Relaxed crystal structures

Zr6In2C5 (R-3m), relaxed in r2SCAN:
{"group": "R-3m", "cell": {"a": 3.357, "c": 62.551}, "sites": [["C", "3a", 0, 0, 0], ["Zr", "6c", 0, 0, 0.312], ["C", "6c", 0, 0, 0.3769], ["Zr", "6c", 0, 0, 0.0638], ["C", "6c", 0, 0, 0.2455], ["Zr", "6c", 0, 0, 0.4391], ["In", "6c", 0, 0, 0.1461]]}

Zr6In2C5 (R-3m), no spin, relaxed in r2SCAN:
{"group": "R-3m", "cell": {"a": 3.358, "c": 61.629}, "sites": [["Zr", "6c", 0, 0, 0.0648], ["Zr", "6c", 0, 0, 0.2257], ["Zr", "6c", 0, 0, 0.355], ["In", "6c", 0, 0, 0.1473], ["C", "3a", 0, 0, 0], ["C", "6c", 0, 0, 0.2892], ["C", "6c", 0, 0, 0.4222]]}

Zr7Pb2C6 (R-3m), relaxed in r2SCAN:
{"group": "R-3m", "cell": {"a": 3.353, "c": 75.447}, "sites": [["Zr", "3a", 0, 0, 0], ["C", "6c", 0, 0, 0.3153], ["Zr", "6c", 0, 0, 0.3688], ["C", "6c", 0, 0, 0.0541], ["Zr", "6c", 0, 0, 0.2625], ["C", "6c", 0, 0, 0.4241], ["Zr", "6c", 0, 0, 0.1059], ["Pb", "6c", 0, 0, 0.1912]]}

Zr7Tl2C6 (R-3m), relaxed in r2SCAN:
{"group": "R-3m", "cell": {"a": 3.363, "c": 70.192}, "sites": [["Zr", "3a", 0, 0, 0], ["C", "6c", 0, 0, 0.314], ["Zr", "6c", 0, 0, 0.3715], ["C", "6c", 0, 0, 0.058], ["Zr", "6c", 0, 0, 0.2572], ["C", "6c", 0, 0, 0.4307], ["Zr", "6c", 0, 0, 0.1135], ["Tl", "6c", 0, 0, 0.1844]]}

Zr7Pb2C6 (P-3m1), relaxed in r2SCAN:
{"group": "P-3m1", "cell": {"a": 3.356, "c": 24.419}, "sites": [["Zr", "1a", 0, 0, 0], ["C", "2d", "2/3", "1/3", 0.0555], ["Zr", "2d", "1/3", "2/3", 0.1097], ["C", "2c", 0, 0, 0.1669], ["Zr", "2d", "2/3", "1/3", 0.2188], ["C", "2d", "1/3", "2/3", 0.28], ["Zr", "2c", 0, 0, 0.3272], ["Pb", "2d", "2/3", "1/3", 0.4353]]}

Zr7Sn2C6 (P-3m1), relaxed in r2SCAN:
{"group": "P-3m1", "cell": {"a": 3.357, "c": 23.381}, "sites": [["Zr", "1a", 0, 0, 0], ["C", "2d", "2/3", "1/3", 0.058], ["Zr", "2d", "1/3", "2/3", 0.1146], ["C", "2c", 0, 0, 0.1744], ["Zr", "2d", "2/3", "1/3", 0.2285], ["C", "2d", "1/3", "2/3", 0.2922], ["Zr", "2c", 0, 0, 0.3417], ["Sn", "2d", "2/3", "1/3", 0.4454]]}

Zr7C6Bi2 (P-3m1), relaxed in r2SCAN:
{"group": "P-3m1", "cell": {"a": 3.363, "c": 25.143}, "sites": [["Zr", "1a", 0, 0, 0], ["C", "2d", "2/3", "1/3", 0.0539], ["Zr", "2d", "1/3", "2/3", 0.1066], ["C", "2c", 0, 0, 0.1621], ["Zr", "2d", "2/3", "1/3", 0.2127], ["C", "2d", "1/3", "2/3", 0.2717], ["Zr", "2c", 0, 0, 0.3178], ["Bi", "2d", "2/3", "1/3", 0.4187]]}

Zr6Hg2C5 (R-3m), relaxed in r2SCAN:
{"group": "R-3m", "cell": {"a": 3.355, "c": 61.335}, "sites": [["Zr", "6c", 0, 0, 0.065], ["Zr", "6c", 0, 0, 0.2253], ["Zr", "6c", 0, 0, 0.355], ["Hg", "6c", 0, 0, 0.147], ["C", "3a", 0, 0, 0], ["C", "6c", 0, 0, 0.2889], ["C", "6c", 0, 0, 0.4229]]}

Zr8Pb2C7 (R-3m), relaxed in PBEsol:
{"group": "R-3m", "cell": {"a": 3.334, "c": 78.882}, "sites": [["C", "3a", 0, 0, 0], ["Zr", "6c", 0, 0, 0.3502], ["C", "6c", 0, 0, 0.2994], ["Zr", "6c", 0, 0, 0.0506], ["C", "6c", 0, 0, 0.4013], ["Zr", "6c", 0, 0, 0.2493], ["C", "6c", 0, 0, 0.1026], ["Zr", "6c", 0, 0, 0.4505], ["Pb", "6c", 0, 0, 0.1843]]}

Hf2Zr5InC6Bi (P3m1), relaxed in r2SCAN:
{"group": "P3m1", "cell": {"a": 3.349, "c": 23.677}, "sites": [["Zr", "1a", 0, 0, 0], ["C", "1c", "2/3", "1/3", 0.0577], ["Hf", "1b", "1/3", "2/3", 0.1121], ["C", "1a", 0, 0, 0.1695], ["Zr", "1c", "2/3", "1/3", 0.2236], ["C", "1b", "1/3", "2/3", 0.2863], ["Zr", "1a", 0, 0, 0.3354], ["Bi", "1c", "2/3", "1/3", 0.4418], ["In", "1b", "1/3", "2/3", 0.5627], ["Zr", "1a", 0, 0, 0.6649], ["C", "1c", "2/3", "1/3", 0.7137], ["Zr", "1b", "1/3", "2/3", 0.7766], ["C", "1a", 0, 0, 0.8307], ["Hf", "1c", "2/3", "1/3", 0.888], ["C", "1b", "1/3", "2/3", 0.9425]]}

Hf2Zr5TlC6Bi (P3m1), relaxed in r2SCAN:
{"group": "P3m1", "cell": {"a": 3.339, "c": 24.792}, "sites": [["Zr", "1a", 0, 0, 0], ["C", "1c", "2/3", "1/3", 0.0554], ["Hf", "1b", "1/3", "2/3", 0.1073], ["C", "1a", 0, 0, 0.1623], ["Zr", "1c", "2/3", "1/3", 0.214], ["C", "1b", "1/3", "2/3", 0.274], ["Zr", "1a", 0, 0, 0.3211], ["Bi", "1c", "2/3", "1/3", 0.4242], ["Tl", "1b", "1/3", "2/3", 0.5752], ["Zr", "1a", 0, 0, 0.6797], ["C", "1c", "2/3", "1/3", 0.7262], ["Zr", "1b", "1/3", "2/3", 0.7863], ["C", "1a", 0, 0, 0.8383], ["Hf", "1c", "2/3", "1/3", 0.8928], ["C", "1b", "1/3", "2/3", 0.9452]]}

Hf2Zr5InC6Sb (P3m1), relaxed in r2SCAN:
{"group": "P3m1", "cell": {"a": 3.344, "c": 23.375}, "sites": [["Zr", "1a", 0, 0, 0], ["C", "1c", "2/3", "1/3", 0.0587], ["Hf", "1b", "1/3", "2/3", 0.1137], ["C", "1a", 0, 0, 0.172], ["Zr", "1c", "2/3", "1/3", 0.2269], ["C", "1b", "1/3", "2/3", 0.2902], ["Zr", "1a", 0, 0, 0.3405], ["Sb", "1c", "2/3", "1/3", 0.442], ["In", "1b", "1/3", "2/3", 0.5561], ["Zr", "1a", 0, 0, 0.6605], ["C", "1c", "2/3", "1/3", 0.7097], ["Zr", "1b", "1/3", "2/3", 0.7736], ["C", "1a", 0, 0, 0.8284], ["Hf", "1c", "2/3", "1/3", 0.8864], ["C", "1b", "1/3", "2/3", 0.9418]]}

Hf2Zr7InC8Sb (R3m), relaxed in r2SCAN:
{"group": "R3m", "cell": {"a": 3.34, "c": 86.508}, "sites": [["Zr", "3a", 0, 0, 0], ["C", "3a", 0, 0, 0.6825], ["Hf", "3a", 0, 0, 0.3643], ["C", "3a", 0, 0, 0.0464], ["Zr", "3a", 0, 0, 0.7285], ["C", "3a", 0, 0, 0.4113], ["Zr", "3a", 0, 0, 0.0928], ["C", "3a", 0, 0, 0.7765], ["Zr", "3a", 0, 0, 0.4569], ["Sb", "3a", 0, 0, 0.1509], ["C", "3a", 0, 0, 0.3177], ["Hf", "3a", 0, 0, 0.6357], ["C", "3a", 0, 0, 0.9538], ["Zr", "3a", 0, 0, 0.2716], ["C", "3a", 0, 0, 0.5888], ["Zr", "3a", 0, 0, 0.9074], ["C", "3a", 0, 0, 0.2234], ["Zr", "3a", 0, 0, 0.5435], ["In", "3a", 0, 0, 0.8486]]}

Hf2Zr7TlC8Sb (R3m), relaxed in r2SCAN:
{"group": "R3m", "cell": {"a": 3.343, "c": 86.935}, "sites": [["Zr", "3a", 0, 0, 0], ["C", "3a", 0, 0, 0.6824], ["Hf", "3a", 0, 0, 0.3641], ["C", "3a", 0, 0, 0.0462], ["Zr", "3a", 0, 0, 0.7282], ["C", "3a", 0, 0, 0.4109], ["Zr", "3a", 0, 0, 0.0924], ["C", "3a", 0, 0, 0.776], ["Zr", "3a", 0, 0, 0.4563], ["Sb", "3a", 0, 0, 0.1501], ["C", "3a", 0, 0, 0.3178], ["Hf", "3a", 0, 0, 0.6359], ["C", "3a", 0, 0, 0.954], ["Zr", "3a", 0, 0, 0.2719], ["C", "3a", 0, 0, 0.5893], ["Zr", "3a", 0, 0, 0.9079], ["C", "3a", 0, 0, 0.224], ["Zr", "3a", 0, 0, 0.5442], ["Tl", "3a", 0, 0, 0.8489]]}

Hf3Zr7TlC9Sb (P3m1), relaxed in PBEsol:
{"group": "P3m1", "cell": {"a": 3.308, "c": 31.359}, "sites": [["C", "1a", 0, 0, 0], ["Hf", "1c", "2/3", "1/3", 0.0417], ["C", "1b", "1/3", "2/3", 0.0837], ["Hf", "1a", 0, 0, 0.1258], ["C", "1c", "2/3", "1/3", 0.1676], ["Zr", "1b", "1/3", "2/3", 0.2103], ["C", "1a", 0, 0, 0.2539], ["Zr", "1c", "2/3", "1/3", 0.2951], ["C", "1b", "1/3", "2/3", 0.3411], ["Zr", "1a", 0, 0, 0.379], ["Sb", "1c", "2/3", "1/3", 0.4541], ["Tl", "1b", "1/3", "2/3", 0.5411], ["Zr", "1a", 0, 0, 0.6198], ["C", "1c", "2/3", "1/3", 0.6563], ["Zr", "1b", "1/3", "2/3", 0.7031], ["C", "1a", 0, 0, 0.7441], ["Zr", "1c", "2/3", "1/3", 0.7875], ["C", "1b", "1/3", "2/3", 0.8304], ["Hf", "1a", 0, 0, 0.8719], ["C", "1c", "2/3", "1/3", 0.914], ["Zr", "1b", "1/3", "2/3", 0.9568]]}

Hf3Zr7TlC9Sb (P3m1), relaxed in r2SCAN:
{"group": "P3m1", "cell": {"a": 3.336, "c": 31.675}, "sites": [["C", "1a", 0, 0, 0], ["Hf", "1c", "2/3", "1/3", 0.0415], ["C", "1b", "1/3", "2/3", 0.0836], ["Hf", "1a", 0, 0, 0.1254], ["C", "1c", "2/3", "1/3", 0.1673], ["Zr", "1b", "1/3", "2/3", 0.2098], ["C", "1a", 0, 0, 0.2536], ["Zr", "1c", "2/3", "1/3", 0.2945], ["C", "1b", "1/3", "2/3", 0.3408], ["Zr", "1a", 0, 0, 0.3784], ["Sb", "1c", "2/3", "1/3", 0.4532], ["Tl", "1b", "1/3", "2/3", 0.5415], ["Zr", "1a", 0, 0, 0.6202], ["C", "1c", "2/3", "1/3", 0.6563], ["Zr", "1b", "1/3", "2/3", 0.7035], ["C", "1a", 0, 0, 0.7441], ["Zr", "1c", "2/3", "1/3", 0.7878], ["C", "1b", "1/3", "2/3", 0.8305], ["Hf", "1a", 0, 0, 0.872], ["C", "1c", "2/3", "1/3", 0.914], ["Zr", "1b", "1/3", "2/3", 0.9567]]}

Hf3Zr7TlC9Sb (P3m1), relaxed in r2SCAN:
{"group": "P3m1", "cell": {"a": 3.332, "c": 64.074}, "sites": [["Zr", "1a", 0, 0, 0], ["C", "1c", "2/3", "1/3", 0.0181], ["Zr", "1b", "1/3", "2/3", 0.0413], ["C", "1a", 0, 0, 0.0615], ["Zr", "1c", "2/3", "1/3", 0.083], ["C", "1b", "1/3", "2/3", 0.1042], ["Hf", "1a", 0, 0, 0.1247], ["C", "1c", "2/3", "1/3", 0.1455], ["Zr", "1b", "1/3", "2/3", 0.1666], ["C", "1a", 0, 0, 0.188], ["Hf", "1c", "2/3", "1/3", 0.2086], ["C", "1b", "1/3", "2/3", 0.2293], ["Hf", "1a", 0, 0, 0.2501], ["C", "1c", "2/3", "1/3", 0.2707], ["Zr", "1b", "1/3", "2/3", 0.2919], ["C", "1a", 0, 0, 0.3134], ["Zr", "1c", "2/3", "1/3", 0.3338], ["C", "1b", "1/3", "2/3", 0.3564], ["Zr", "1a", 0, 0, 0.3751], ["Sb", "1c", "2/3", "1/3", 0.4117], ["Zr", "1a", 0, 0, 0.4483], ["C", "1b", "1/3", "2/3", 0.467], ["Zr", "1c", "2/3", "1/3", 0.4896], ["C", "1a", 0, 0, 0.5101], ["Zr", "1b", "1/3", "2/3", 0.5315], ["C", "1c", "2/3", "1/3", 0.5528], ["Hf", "1a", 0, 0, 0.5733], ["C", "1b", "1/3", "2/3", 0.5942], ["Hf", "1c", "2/3", "1/3", 0.6148], ["C", "1a", 0, 0, 0.6355], ["Zr", "1b", "1/3", "2/3", 0.6568], ["C", "1c", "2/3", "1/3", 0.6781], ["Hf", "1a", 0, 0, 0.6988], ["C", "1b", "1/3", "2/3", 0.7194], ["Zr", "1c", "2/3", "1/3", 0.7405], ["C", "1a", 0, 0, 0.7621], ["Zr", "1b", "1/3", "2/3", 0.7824], ["C", "1c", "2/3", "1/3", 0.8053], ["Zr", "1a", 0, 0, 0.8239], ["Sb", "1b", "1/3", "2/3", 0.8615], ["Tl", "1c", "2/3", "1/3", 0.9155], ["Tl", "1b", "1/3", "2/3", 0.96]]}

Hf3Zr7TlC9Sb (P-6m2), relaxed in r2SCAN:
{"group": "P-6m2", "cell": {"a": 3.332, "c": 64.48}, "sites": [["Tl", "1c", "1/3", "2/3", 0], ["Zr", "2g", 0, 0, 0.0392], ["C", "2i", "2/3", "1/3", 0.057], ["Zr", "2h", "1/3", "2/3", 0.0802], ["C", "2g", 0, 0, 0.1002], ["Zr", "2i", "2/3", "1/3", 0.1216], ["C", "2h", "1/3", "2/3", 0.1426], ["Hf", "2g", 0, 0, 0.1631], ["C", "2i", "2/3", "1/3", 0.1837], ["Zr", "2h", "1/3", "2/3", 0.2047], ["C", "2g", 0, 0, 0.2259], ["Hf", "2i", "2/3", "1/3", 0.2464], ["C", "2h", "1/3", "2/3", 0.267], ["Hf", "2g", 0, 0, 0.2876], ["C", "2i", "2/3", "1/3", 0.3081], ["Zr", "2h", "1/3", "2/3", 0.3291], ["C", "2g", 0, 0, 0.3506], ["Zr", "2i", "2/3", "1/3", 0.3707], ["C", "2h", "1/3", "2/3", 0.3935], ["Zr", "2g", 0, 0, 0.4119], ["Sb", "2i", "2/3", "1/3", 0.4491], ["Tl", "1d", "1/3", "2/3", 0.5]]}

Hf2Zr7InC8Sb (P3m1), relaxed in r2SCAN:
{"group": "P3m1", "cell": {"a": 3.341, "c": 28.946}, "sites": [["Zr", "1a", 0, 0, 0], ["C", "1c", "2/3", "1/3", 0.0475], ["Hf", "1b", "1/3", "2/3", 0.0926], ["C", "1a", 0, 0, 0.1389], ["Zr", "1c", "2/3", "1/3", 0.185], ["C", "1b", "1/3", "2/3", 0.2333], ["Zr", "1a", 0, 0, 0.278], ["C", "1c", "2/3", "1/3", 0.3285], ["Zr", "1b", "1/3", "2/3", 0.37], ["Sb", "1a", 0, 0, 0.4492], ["In", "1a", 0, 0, 0.5487], ["Zr", "1c", "2/3", "1/3", 0.6316], ["C", "1b", "1/3", "2/3", 0.6715], ["Zr", "1a", 0, 0, 0.723], ["C", "1c", "2/3", "1/3", 0.7674], ["Zr", "1b", "1/3", "2/3", 0.8154], ["C", "1a", 0, 0, 0.8619], ["Hf", "1c", "2/3", "1/3", 0.9076], ["C", "1b", "1/3", "2/3", 0.9533]]}

Hf2Zr7InC8Sb (R3m), relaxed in r2SCAN:
{"group": "R3m", "cell": {"a": 3.334, "c": 175.736}, "sites": [["Zr", "3a", 0, 0, 0.3333], ["C", "3a", 0, 0, 0.6732], ["Zr", "3a", 0, 0, 0.015], ["C", "3a", 0, 0, 0.3557], ["Zr", "3a", 0, 0, 0.6969], ["C", "3a", 0, 0, 0.0379], ["Hf", "3a", 0, 0, 0.3788], ["C", "3a", 0, 0, 0.7197], ["Zr", "3a", 0, 0, 0.0607], ["C", "3a", 0, 0, 0.4018], ["Hf", "3a", 0, 0, 0.7427], ["C", "3a", 0, 0, 0.0836], ["Zr", "3a", 0, 0, 0.4245], ["C", "3a", 0, 0, 0.7658], ["Zr", "3a", 0, 0, 0.1065], ["C", "3a", 0, 0, 0.4481], ["Zr", "3a", 0, 0, 0.7882], ["Sb", "3a", 0, 0, 0.1349], ["Zr", "3a", 0, 0, 0.8149], ["C", "3a", 0, 0, 0.4884], ["Zr", "3a", 0, 0, 0.1633], ["C", "3a", 0, 0, 0.8374], ["Zr", "3a", 0, 0, 0.5119], ["C", "3a", 0, 0, 0.1863], ["Hf", "3a", 0, 0, 0.8605], ["C", "3a", 0, 0, 0.5347], ["Zr", "3a", 0, 0, 0.2091], ["C", "3a", 0, 0, 0.8836], ["Hf", "3a", 0, 0, 0.5577], ["C", "3a", 0, 0, 0.232], ["Zr", "3a", 0, 0, 0.9063], ["C", "3a", 0, 0, 0.5809], ["Zr", "3a", 0, 0, 0.2549], ["C", "3a", 0, 0, 0.9299], ["Zr", "3a", 0, 0, 0.6033], ["Sb", "3a", 0, 0, 0.2837], ["In", "3a", 0, 0, 0.3036], ["In", "3a", 0, 0, 0.9858]]}

Hf2Zr7InC8Sb (P-6m2), relaxed in r2SCAN:
{"group": "P-6m2", "cell": {"a": 3.335, "c": 59.035}, "sites": [["In", "1a", 0, 0, 0], ["Zr", "2i", "2/3", "1/3", 0.0427], ["C", "2h", "1/3", "2/3", 0.0622], ["Zr", "2g", 0, 0, 0.0876], ["C", "2i", "2/3", "1/3", 0.1093], ["Zr", "2h", "1/3", "2/3", 0.1329], ["C", "2g", 0, 0, 0.1556], ["Hf", "2i", "2/3", "1/3", 0.1781], ["C", "2h", "1/3", "2/3", 0.2005], ["Zr", "2g", 0, 0, 0.2235], ["C", "2i", "2/3", "1/3", 0.2466], ["Hf", "2h", "1/3", "2/3", 0.2689], ["C", "2g", 0, 0, 0.2915], ["Zr", "2i", "2/3", "1/3", 0.3142], ["C", "2h", "1/3", "2/3", 0.3378], ["Zr", "2g", 0, 0, 0.3596], ["C", "2i", "2/3", "1/3", 0.3846], ["Zr", "2h", "1/3", "2/3", 0.4047], ["Sb", "2g", 0, 0, 0.4452], ["In", "1f", "2/3", "1/3", 0.5]]}
